Relaxed structures from a DFT study of Mo(C6H6) adsorbed on Si-terminated Mo3Si(110)

They can include metastable forms and reference structures, such as a clean host or a free molecule. Learned potentials proposed many of the starting structures, and made any amorphous part.

A slab (C6H6Mo49Si24), relaxed in rev-vdW-DF2 with the first 32 atoms held:
85
Lattice="11.9807 0 0 -3.9936 11.2955 0 0 0 22.5" pbc="T T F"
Si 5.99 0 6
Si 9.984 1.412 6
Si 1.997 2.824 6
Si 5.99 4.236 6
Si -1.997 5.648 6
Si 1.997 7.06 6
Si 5.99 8.472 6
Si -1.997 9.884 6
Mo 0.499 0.706 6.865
Mo 3.494 0.706 6.865
Mo -0.499 3.53 6.865
Mo 8.486 3.53 6.865
Mo 4.493 6.354 6.865
Mo 7.488 6.354 6.865
Mo 0.499 9.178 6.865
Mo 3.494 9.178 6.865
Mo 7.987 0.706 7.729
Mo 5.99 2.118 7.729
Mo 3.994 3.53 7.729
Mo 1.997 4.942 7.729
Mo 0 6.354 7.729
Mo -1.997 7.766 7.729
Mo 7.987 9.178 7.729
Mo 5.99 10.589 7.729
Mo 1.498 2.118 8.594
Mo 10.483 2.118 8.594
Mo 6.489 4.942 8.594
Mo 9.485 4.942 8.594
Mo 2.496 7.766 8.594
Mo 5.491 7.766 8.594
Mo -1.498 10.589 8.594
Mo 1.498 10.589 8.594
Si -0.004 0.015 9.439
Si 3.99 1.406 9.443
Si 7.995 2.825 9.427
Si -0.017 4.22 9.438
Si 3.993 5.656 9.428
Si 7.973 7.039 9.439
Si 0.016 8.473 9.438
Si 3.984 9.862 9.438
Mo 9.425 0.608 10.32
Mo 6.559 0.774 10.322
Mo 5.431 3.446 10.342
Mo 2.537 3.618 10.321
Mo 1.424 6.265 10.319
Mo -2.522 9.138 10.26
Mo -1.471 6.435 10.352
Mo 6.558 9.23 10.353
Mo 7.973 4.894 11.13
Mo 5.951 6.325 11.134
Mo 2.001 0.72 11.16
Mo -0.003 2.114 11.165
Mo 9.968 3.507 11.154
Mo 3.977 7.744 11.155
Mo 1.994 9.174 11.165
Mo 0.012 10.598 11.16
Mo 8.454 7.722 12.03
Mo 4.451 2.06 12.107
Mo 7.534 2.158 12.098
Mo 0.395 4.887 12.111
Mo 3.513 4.999 12.096
Mo -0.474 7.834 12.089
Mo 4.476 10.475 12.113
Mo 7.545 10.638 12.088
Si 6.054 0.051 12.697
Si 9.94 1.326 12.693
Si 2.022 2.901 12.696
Si 5.963 4.203 12.737
Si 1.929 6.99 12.693
Si -2.04 9.822 12.69
Si 9.903 5.695 12.758
Si 6.06 8.414 12.758
Mo 7.348 6.117 13.793
H 7.96 3.611 15.535
H 5.535 4.268 15.612
C 7.681 4.663 15.592
C 6.307 5.039 15.622
H 9.739 5.386 15.635
C 8.686 5.669 15.627
C 5.937 6.401 15.646
H 4.885 6.686 15.619
C 8.32 7.043 15.681
C 6.95 7.408 15.66
H 9.091 7.813 15.672
H 6.67 8.461 15.678

A slab (C6H6Mo49Si24), relaxed in rev-vdW-DF2 with the first 32 atoms held:
85
Lattice="11.9807 0 0 -3.9936 11.2955 0 0 0 22.5" pbc="T T F"
Si 5.99 0 6
Si 9.984 1.412 6
Si 1.997 2.824 6
Si 5.99 4.236 6
Si -1.997 5.648 6
Si 1.997 7.06 6
Si 5.99 8.472 6
Si -1.997 9.884 6
Mo 0.499 0.706 6.865
Mo 3.494 0.706 6.865
Mo -0.499 3.53 6.865
Mo 8.486 3.53 6.865
Mo 4.493 6.354 6.865
Mo 7.488 6.354 6.865
Mo 0.499 9.178 6.865
Mo 3.494 9.178 6.865
Mo 7.987 0.706 7.729
Mo 5.99 2.118 7.729
Mo 3.994 3.53 7.729
Mo 1.997 4.942 7.729
Mo 0 6.354 7.729
Mo -1.997 7.766 7.729
Mo 7.987 9.178 7.729
Mo 5.99 10.589 7.729
Mo 1.498 2.118 8.594
Mo 10.483 2.118 8.594
Mo 6.489 4.942 8.594
Mo 9.485 4.942 8.594
Mo 2.496 7.766 8.594
Mo 5.491 7.766 8.594
Mo -1.498 10.589 8.594
Mo 1.498 10.589 8.594
Si 0.009 0.013 9.439
Si 3.984 1.403 9.439
Si 8.002 2.826 9.436
Si -0.018 4.221 9.443
Si 4.01 5.662 9.44
Si 7.973 7.059 9.428
Si 0.004 8.481 9.442
Si 3.985 9.87 9.437
Mo 9.416 0.632 10.32
Mo 6.536 0.778 10.307
Mo 5.451 3.449 10.337
Mo 2.555 3.61 10.311
Mo 1.443 6.27 10.309
Mo -1.451 6.434 10.332
Mo -2.562 9.094 10.322
Mo 6.548 9.268 10.324
Mo 7.988 4.945 11.087
Mo 1.993 0.699 11.16
Mo 0.003 2.124 11.168
Mo 9.984 3.537 11.202
Mo 5.999 6.366 11.168
Mo 3.994 7.769 11.163
Mo 1.998 9.182 11.161
Mo -0.003 10.589 11.169
Mo 4.436 2.046 12.084
Mo 7.553 2.192 12.106
Mo 0.479 4.884 12.09
Mo 3.544 5 12.095
Mo 8.416 7.681 12.119
Mo -0.438 7.839 12.091
Mo 4.444 10.535 12.11
Mo 7.537 10.651 12.111
Si 6.036 0.08 12.696
Si 9.951 1.338 12.687
Si 2.046 2.886 12.688
Si 5.92 4.189 12.737
Si -1.902 5.744 12.735
Si 1.963 6.997 12.684
Si 6.026 8.541 12.7
Si -2.046 9.804 12.695
Mo 8.186 4.519 13.792
H 7.835 1.902 15.407
H 10.191 2.808 15.367
C 8.013 2.974 15.495
C 9.343 3.485 15.474
H 5.902 3.484 15.615
C 6.921 3.871 15.631
C 9.563 4.883 15.628
H -1.4 5.275 15.63
C 7.134 5.278 15.696
C 8.462 5.78 15.706
H 6.285 5.959 15.745
H 8.639 6.855 15.749

A slab (C6H6Mo49Si24), relaxed in rev-vdW-DF2 with the first 32 atoms held:
85
Lattice="11.9807 0 0 -3.9936 11.2955 0 0 0 22.5" pbc="T T F"
Si 5.99 0 6
Si 9.984 1.412 6
Si 1.997 2.824 6
Si 5.99 4.236 6
Si -1.997 5.648 6
Si 1.997 7.06 6
Si 5.99 8.472 6
Si -1.997 9.884 6
Mo 0.499 0.706 6.865
Mo 3.494 0.706 6.865
Mo -0.499 3.53 6.865
Mo 8.486 3.53 6.865
Mo 4.493 6.354 6.865
Mo 7.488 6.354 6.865
Mo 0.499 9.178 6.865
Mo 3.494 9.178 6.865
Mo 7.987 0.706 7.729
Mo 5.99 2.118 7.729
Mo 3.994 3.53 7.729
Mo 1.997 4.942 7.729
Mo 0 6.354 7.729
Mo -1.997 7.766 7.729
Mo 7.987 9.178 7.729
Mo 5.99 10.589 7.729
Mo 1.498 2.118 8.594
Mo 10.483 2.118 8.594
Mo 6.489 4.942 8.594
Mo 9.485 4.942 8.594
Mo 2.496 7.766 8.594
Mo 5.491 7.766 8.594
Mo -1.498 10.589 8.594
Mo 1.498 10.589 8.594
Si 0.004 0.006 9.443
Si 3.997 1.396 9.438
Si 7.997 2.845 9.438
Si -0.016 4.234 9.439
Si 4.008 5.668 9.439
Si 7.989 7.052 9.427
Si 0.017 8.488 9.438
Si 3.986 9.882 9.427
Mo 9.415 0.638 10.321
Mo 6.549 0.804 10.319
Mo 2.523 3.568 10.259
Mo -1.425 6.443 10.319
Mo -2.537 9.089 10.322
Mo 6.55 9.262 10.341
Mo 5.423 3.478 10.352
Mo 1.471 6.272 10.353
Mo 6.031 6.383 11.131
Mo 4.008 7.813 11.133
Mo 1.993 0.692 11.16
Mo -0.011 2.109 11.16
Mo 9.987 3.534 11.165
Mo 8.003 4.964 11.155
Mo 2.012 9.2 11.155
Mo 0.003 10.594 11.165
Mo 3.525 4.986 12.029
Mo 4.437 2.071 12.089
Mo 7.505 2.234 12.112
Mo 0.473 4.873 12.088
Mo 8.465 7.708 12.098
Mo -0.396 7.82 12.112
Mo 4.445 10.552 12.097
Mo 7.53 10.649 12.106
Si 6.034 0.087 12.693
Si 9.92 1.362 12.696
Si 2.04 2.885 12.69
Si -1.93 5.718 12.693
Si 6.015 8.508 12.736
Si -2.023 9.807 12.696
Si 5.918 4.296 12.758
Si 2.076 7.012 12.759
Mo 4.661 6.575 13.793
C 5.383 5.386 15.634
C 6.141 6.593 15.604
H 7.229 6.555 15.552
C 3.3 6.688 15.649
C 5.468 7.844 15.62
C 4.054 7.901 15.628
H 6.046 8.769 15.61
H 3.541 8.862 15.588
H 5.895 4.423 15.65
H 3.385 4.51 15.679
C 3.963 5.434 15.684
H 2.21 6.726 15.669
